Relaxed structures from a DFT study of these cases:
- the sublimation Zn2(C8H18NO)2(Et)2(s) → Zn2(C8H18NO)2(Et)2(g) (C8H18NO has SMILES CC(CC(C)(C)[O-])N(C)C); molecular crystal, 1 formula unit per primitive cell
- the sublimation 1/2 Zn2(C8H18NO)2(Et)2(s) → ZnC10H23NO(g) (C8H18NO has SMILES CC(CC(C)(C)[O-])N(C)C); molecular crystal, 1 formula unit per primitive cell
- gaseous Zn2(C8H18NO)2(Et)2 in the saturated vapor over solid Zn2(C8H18NO)2(Et)2 (C8H18NO has SMILES CC(CC(C)(C)[O-])N(C)C); molecular crystal, 1 formula unit per primitive cell
- gaseous ZnC10H23NO in the saturated vapor over solid Zn2(C8H18NO)2(Et)2 (C8H18NO has SMILES CC(CC(C)(C)[O-])N(C)C); molecular crystal, 1 formula unit per primitive cell
- gaseous Zn2(C8H18NO)2(Et)2 (C8H18NO has SMILES CC(CC(C)(C)[O-])N(C)C); 1 formula unit per primitive cell
- gaseous ZnC10H23NO, the monomer of Zn2(C8H18NO)2(Et)2 (C8H18NO has SMILES CC(CC(C)(C)[O-])N(C)C); 1 formula unit per primitive cell

They can include metastable forms, forms that only their symmetry keeps from distorting, and reference structures, such as a clean host or a free molecule. Many lattices were held, and may come from another functional.

The crystal (ZnC10H23NO), relaxed in rev-vdW-DF2 with the lattice free:
{"group": "P-1", "cell": {"a": 8.659, "b": 8.753, "c": 9.345, "alpha": 73.25, "beta": 75.11, "gamma": 63.11}, "sites": [["C", "2i", 0.1201, 0.5949, 0.3443], ["C", "2i", 0.1464, 0.7775, 0.1006], ["C", "2i", 0.191, 0.8945, 0.3607], ["C", "2i", 0.247, 0.2762, 0.991], ["C", "2i", 0.2661, 0.4803, 0.7426], ["C", "2i", 0.324, 0.7363, 0.291], ["C", "2i", 0.3277, 0.944, 0.6983], ["C", "2i", 0.3625, 0.361, 0.8771], ["C", "2i", 0.4644, 0.7863, 0.1759], ["C", "2i", 0.4918, 0.2065, 0.3258], ["H", "2i", 0.0009, 0.2969, 0.6176], ["H", "2i", 0.034, 0.8935, 0.1365], ["H", "2i", 0.0823, 0.5165, 0.2978], ["H", "2i", 0.0878, 0.8654, 0.4447], ["H", "2i", 0.0986, 0.7065, 0.0557], ["H", "2i", 0.1238, 0.3787, 0.0326], ["H", "2i", 0.1281, 0.008, 0.2736], ["H", "2i", 0.1387, 0.5787, 0.7831], ["H", "2i", 0.187, 0.511, 0.4419], ["H", "2i", 0.2147, 0.197, 0.9403], ["H", "2i", 0.2209, 0.9013, 0.7158], ["H", "2i", 0.2353, 0.8197, 0.0085], ["H", "2i", 0.2435, 0.404, 0.6808], ["H", "2i", 0.2592, 0.9334, 0.4186], ["H", "2i", 0.3046, 0.057, 0.6021], ["H", "2i", 0.311, 0.9944, 0.7994], ["H", "2i", 0.3144, 0.1913, 0.0886], ["H", "2i", 0.3416, 0.5514, 0.6633], ["H", "2i", 0.3878, 0.6312, 0.3835], ["H", "2i", 0.3881, 0.1588, 0.3451], ["H", "2i", 0.4069, 0.8763, 0.0747], ["H", "2i", 0.4774, 0.2484, 0.4315], ["H", "2i", 0.4977, 0.8638, 0.2281], ["N", "2i", 0.2406, 0.6576, 0.227], ["O", "2i", 0.3923, 0.4655, 0.9497], ["Zn", "2i", 0.4482, 0.4131, 0.1579]]}

A free molecule (20 C, 46 H, 2 N, 2 O and 2 Zn atoms), relaxed in rev-vdW-DF2:
72
pbc="F F F"
H -0.737 2.007 3.193
H -0.277 3.045 1.828
H 0.69 3.075 3.333
H 1.995 0.926 4.024
H 0.525 -0.053 3.751
H 2.037 -0.459 2.893
H 0.737 -2.007 -3.193
H 0.277 -3.045 -1.828
H -0.69 -3.075 -3.333
H -1.995 -0.926 -4.024
H -0.525 0.053 -3.751
H -2.037 0.459 -2.893
H 3.447 4.175 -0.863
H 3.748 4.074 0.881
H 4.278 2.752 -0.177
H -3.447 -4.175 0.863
H -3.748 -4.074 -0.881
H -4.278 -2.752 0.177
H -3.245 2.15 0.886
H -3.706 1.387 -0.647
H -4.062 3.101 -0.371
H 3.245 -2.15 -0.886
H 3.706 -1.387 0.647
H 4.062 -3.101 0.371
H 2.861 2.345 2.188
H 2.882 0.953 1.112
H -2.861 -2.345 -2.188
H -2.882 -0.953 -1.112
H 3.353 1.509 -1.947
H 1.851 0.631 -2.395
H 2.599 0.323 -0.826
H 2.161 3.59 -2.476
H 0.641 3.971 -1.595
H 0.663 2.684 -2.828
H -3.353 -1.509 1.947
H -1.851 -0.631 2.395
H -2.599 -0.323 0.826
H -2.161 -3.59 2.476
H -0.641 -3.971 1.595
H -0.663 -2.684 2.828
H 1.39 3.573 0.516
H -1.39 -3.573 -0.516
H -1.596 3.639 -0.365
H -2.033 2.861 -1.88
H 1.596 -3.639 0.365
H 2.033 -2.861 1.88
O 0.202 0.515 1.196
O -0.202 -0.515 -1.196
C 0.123 2.426 2.646
C 1.418 0.372 3.265
C -0.123 -2.426 -2.646
C -1.418 -0.372 -3.265
C 3.474 3.485 -0.007
C -3.474 -3.485 0.007
C -3.302 2.315 -0.204
C 3.302 -2.315 0.204
C 2.267 1.818 1.419
C -2.267 -1.818 -1.419
C 0.989 1.279 2.104
C -0.989 -1.279 -2.104
C 2.395 1.104 -1.567
C 1.246 3.161 -2.026
C -2.395 -1.104 1.567
C -1.246 -3.161 2.026
C 2.124 2.794 0.24
C -2.124 -2.794 -0.24
C -1.931 2.676 -0.794
C 1.931 -2.676 0.794
N 1.543 2.157 -0.99
N -1.543 -2.157 0.99
Zn -0.507 1.336 -0.493
Zn 0.507 -1.336 0.493

A free molecule (10 C, 23 H, 1 N, 1 O and 1 Zn atoms), relaxed in rev-vdW-DF2:
36
pbc="F F F"
H 1.668 2.954 3.208
H 0.74 4.073 2.201
H 2.507 4.217 2.285
H -0.607 -1.748 2.96
H 0.556 -1.705 1.619
H -0.695 -2.982 1.667
H -3.195 -2.285 1.455
H -2.959 -0.994 2.673
H -3.587 -0.583 1.058
H 0.754 -1.789 -3.091
H -0.437 -2.915 -2.415
H -0.981 -1.371 -3.099
H 2.768 1.99 1.116
H 1.841 3.1 0.114
H -1.829 -2.266 -0.581
H -2.109 -0.553 -0.89
H -0.011 0.817 -3.085
H 0.317 2.089 -1.875
H -1.187 1.141 -1.766
H 2.175 -0.248 -2.505
H 2.509 -0.608 -0.78
H 2.435 1.083 -1.342
H 0.655 -1.843 -0.536
O -1.157 0.369 1.428
Zn 0.391 1.196 0.915
C 1.675 3.492 2.247
C -0.495 -1.918 1.879
C -2.889 -1.237 1.603
C -0.18 -1.85 -2.514
C 1.805 2.528 1.059
C -1.411 -1.258 -0.403
C -1.453 -0.983 1.12
C -0.12 1.089 -2.018
C 1.995 0.083 -1.464
C -0.053 -1.226 -1.115
N 0.566 0.14 -1.126

A free molecule (10 C, 23 H, 1 N, 1 O and 1 Zn atoms), relaxed in rev-vdW-DF2:
36
pbc="F F F"
H 2.184 -3.206 -0.606
H 3.801 -3.201 -1.323
H 2.387 -2.81 -2.319
H 0.83 3.516 -0.691
H 0.895 2.33 0.629
H -0.413 3.548 0.596
H -2.15 3.463 -1.338
H -0.827 3.326 -2.538
H -2.105 2.087 -2.482
H -1.757 -0.857 2.876
H -2.607 0.66 2.532
H -2.901 -0.759 1.51
H 3.696 -0.712 -1.672
H 3.461 -1.085 0.03
H -2.326 1.782 0.445
H -2.175 0.439 -0.686
H -1.502 -2.468 0.654
H -0.091 -2.634 -0.427
H -1.404 -1.515 -0.866
H 0.096 -1.924 2.507
H 1.244 -0.569 2.262
H 1.444 -2.085 1.345
H -0.335 0.927 1.725
O 0.213 1.12 -1.688
Zn 1.362 -0.115 -0.978
C 2.832 -2.672 -1.321
C 0.211 2.889 -0.032
C -1.488 2.758 -1.866
C -2.124 -0.211 2.066
C 2.993 -1.185 -0.966
C -1.592 1.094 -0.014
C -0.632 1.933 -0.893
C -0.824 -1.918 -0.026
C 0.705 -1.384 1.757
C -1 0.271 1.136
N -0.103 -0.833 0.66
